Relaxed surfaces of V3Ni4As4 (Pm)

Miller indices refer to the conventional cell with roughly a = 6.0 Å, b = 3.7 Å, c = 7.0 Å, beta = 90.8°. A slab's termination, or an adsorbate's site, needn't be the most stable one. Unless it was free, the lattice is the bulk crystal's, which may come from another functional.

A (100) slab (16 As, 16 Ni and 12 V atoms, net moment 6.9 μB), relaxed in r2SCAN with the first 23 atoms held:
44
Lattice="6.9151 0 0 0 7.4083 0 0 0 26.5721" pbc="T T F"
V 0.109 0 6.454
Ni 2.566 0 7.087
As 1.333 1.955 7.134
As 1.333 5.453 7.134
As 4.786 0 7.223
Ni 2.706 3.704 7.152
As 4.944 3.704 7.292
Ni 6.098 1.844 8.065
Ni 6.098 5.565 8.065
V 3.483 1.812 8.704
V 3.483 5.596 8.704
V 0.966 0 9.047
V 0.974 3.704 9.118
Ni 5.303 0 9.628
Ni 5.303 3.704 9.628
As 6.442 1.852 10.428
As 6.442 5.556 10.428
As 3.16 0 10.477
As 3.16 3.704 10.477
Ni 1.823 1.852 10.96
Ni 1.823 5.556 10.96
V 0.098 0 12.036
V 0.098 3.704 12.036
Ni 2.692 0 12.743
Ni 2.711 3.704 12.753
As 4.913 0 13.294
As 1.433 1.857 13.322
As 4.933 3.704 13.334
As 1.433 5.551 13.322
Ni 6.168 1.849 14.109
Ni 6.168 5.559 14.109
V 3.583 1.861 14.696
V 3.583 5.547 14.696
V 1.027 0 15.053
V 1.006 3.704 15.072
Ni 5.381 0 15.645
Ni 5.418 3.704 15.717
As 3.242 0 16.547
Ni 1.909 1.816 16.626
As 6.493 1.772 16.57
As 3.24 3.704 16.647
Ni 1.909 5.593 16.626
As 6.493 5.637 16.57
V 0.75 3.704 17.496

A (100) slab (16 As, 16 Ni and 12 V atoms, net moment 6.9 μB), relaxed in r2SCAN with the first 23 atoms held:
44
Lattice="6.9151 0 0 0 7.4083 0 0 0 26.5721" pbc="T T F"
V 0.75 3.704 6.589
As 3.244 3.704 7.44
As 3.247 0 7.534
Ni 1.912 1.817 7.458
As 6.493 1.776 7.523
Ni 1.912 5.592 7.458
As 6.493 5.632 7.523
Ni 5.385 0 8.441
Ni 5.418 3.704 8.389
V 1.027 0 9.021
V 1.006 3.704 9.009
V 3.586 1.864 9.386
V 3.586 5.544 9.386
Ni 6.174 1.852 9.999
Ni 6.174 5.556 9.999
As 4.917 0 10.781
As 1.428 1.852 10.752
As 4.917 3.704 10.781
As 1.428 5.556 10.752
Ni 2.7 0 11.313
Ni 2.7 3.704 11.313
V 0.098 0 12.036
V 0.098 3.704 12.036
Ni 1.84 1.853 13.105
Ni 1.84 5.556 13.105
As 3.169 0 13.587
As 3.178 3.704 13.605
As 6.466 1.854 13.659
As 6.466 5.555 13.659
Ni 5.32 0 14.454
Ni 5.32 3.704 14.458
V 0.984 0 15.031
V 0.993 3.704 14.961
V 3.497 1.806 15.369
V 3.497 5.603 15.369
Ni 6.115 1.844 16.018
Ni 6.115 5.565 16.018
As 4.961 3.704 16.791
As 4.803 0 16.857
As 1.351 1.955 16.945
Ni 2.724 3.704 16.921
As 1.351 5.453 16.945
Ni 2.583 0 16.995
V 0.127 0 17.627

A (100) slab with H added as an adsorbate (16 As, 1 H, 16 Ni and 12 V atoms, net moment 6.1 μB), relaxed in r2SCAN with the first 23 atoms held:
45
Lattice="6.9151 0 0 0 7.4083 0 0 0 26.5721" pbc="T T F"
V 0.75 3.704 6.589
As 3.244 3.704 7.44
As 3.247 0 7.534
Ni 1.912 1.817 7.458
As 6.493 1.776 7.523
Ni 1.912 5.592 7.458
As 6.493 5.632 7.523
Ni 5.385 0 8.441
Ni 5.418 3.704 8.389
V 1.027 0 9.021
V 1.006 3.704 9.009
V 3.586 1.864 9.386
V 3.586 5.544 9.386
Ni 6.174 1.852 9.999
Ni 6.174 5.556 9.999
As 4.917 0 10.781
As 1.428 1.852 10.752
As 4.917 3.704 10.781
As 1.428 5.556 10.752
Ni 2.7 0 11.313
Ni 2.7 3.704 11.313
V 0.098 0 12.036
V 0.098 3.704 12.036
Ni 1.846 1.848 13.101
Ni 1.846 5.56 13.101
As 3.178 0 13.582
As 3.177 3.704 13.609
As 6.461 1.85 13.653
As 6.461 5.558 13.653
Ni 5.326 0 14.461
Ni 5.308 3.704 14.464
V 0.968 3.704 14.9
V 1.012 0 15.063
V 3.491 1.768 15.383
V 3.491 5.64 15.383
Ni 6.095 1.829 16.016
Ni 6.095 5.58 16.016
As 1.339 1.967 16.844
As 4.954 3.704 16.792
As 1.339 5.441 16.844
As 4.835 0 16.901
Ni 2.716 3.704 16.89
Ni 2.6 0 17.194
V 0.236 0 17.658
H 1.78 0 18.64

A (100) slab with CO added as an adsorbate (16 As, 1 C, 16 Ni, 1 O and 12 V atoms, net moment 6.9 μB), relaxed in r2SCAN with the first 23 atoms held:
46
Lattice="6.9151 0 0 0 7.4083 0 0 0 26.5721" pbc="T T F"
V 0.75 3.704 6.589
As 3.244 3.704 7.44
As 3.247 0 7.534
Ni 1.912 1.817 7.458
As 6.493 1.776 7.523
Ni 1.912 5.592 7.458
As 6.493 5.632 7.523
Ni 5.385 0 8.441
Ni 5.418 3.704 8.389
V 1.027 0 9.021
V 1.006 3.704 9.009
V 3.586 1.864 9.386
V 3.586 5.544 9.386
Ni 6.174 1.852 9.999
Ni 6.174 5.556 9.999
As 4.917 0 10.781
As 1.428 1.852 10.752
As 4.917 3.704 10.781
As 1.428 5.556 10.752
Ni 2.7 0 11.313
Ni 2.7 3.704 11.313
V 0.098 0 12.036
V 0.098 3.704 12.036
Ni 1.839 1.854 13.104
Ni 1.838 5.556 13.106
As 3.174 0 13.584
As 3.174 3.704 13.608
As 6.463 1.858 13.658
As 6.463 5.554 13.662
Ni 5.321 -0.001 14.446
Ni 5.317 3.707 14.459
V 0.997 0 15.004
V 0.99 3.708 14.971
V 3.489 1.802 15.379
V 3.492 5.6 15.379
Ni 6.104 1.842 16.006
Ni 6.109 5.581 16.027
As 4.934 3.705 16.783
As 4.807 0.007 16.85
As 1.328 1.93 16.929
Ni 2.688 3.693 16.928
As 1.334 5.467 16.951
Ni 2.575 7.405 17.009
V 0.088 0.002 17.761
C 6.644 0.981 19.468
O 6.42 1.559 20.428

A (100) slab with CO added as an adsorbate (16 As, 1 C, 16 Ni, 1 O and 12 V atoms, net moment 6.6 μB), relaxed in r2SCAN with the first 23 atoms held:
46
Lattice="6.9151 0 0 0 7.4083 0 0 0 26.5721" pbc="T T F"
V 0.109 0 6.454
Ni 2.566 0 7.087
As 1.333 1.955 7.134
As 1.333 5.453 7.134
As 4.786 0 7.223
Ni 2.706 3.704 7.152
As 4.944 3.704 7.292
Ni 6.098 1.844 8.065
Ni 6.098 5.565 8.065
V 3.483 1.812 8.704
V 3.483 5.596 8.704
V 0.966 0 9.047
V 0.974 3.704 9.118
Ni 5.303 0 9.628
Ni 5.303 3.704 9.628
As 6.442 1.852 10.428
As 6.442 5.556 10.428
As 3.16 0 10.477
As 3.16 3.704 10.477
Ni 1.823 1.852 10.96
Ni 1.823 5.556 10.96
V 0.098 0 12.036
V 0.098 3.704 12.036
Ni 2.7 0 12.744
Ni 2.711 3.704 12.752
As 4.917 0 13.302
As 1.435 1.852 13.319
As 4.932 3.704 13.335
As 1.435 5.557 13.319
Ni 6.169 1.843 14.112
Ni 6.169 5.566 14.111
V 3.582 1.86 14.7
V 3.582 5.548 14.699
V 1.02 3.705 15.035
V 1.038 0.001 15.06
Ni 5.392 0 15.678
Ni 5.429 3.704 15.709
As 3.228 0 16.539
As 6.517 1.788 16.546
As 6.518 5.62 16.544
As 3.237 3.704 16.64
Ni 1.908 1.84 16.672
Ni 1.909 5.569 16.671
V 0.695 3.705 17.645
C 6.325 3.728 19.199
O 5.592 3.742 20.073
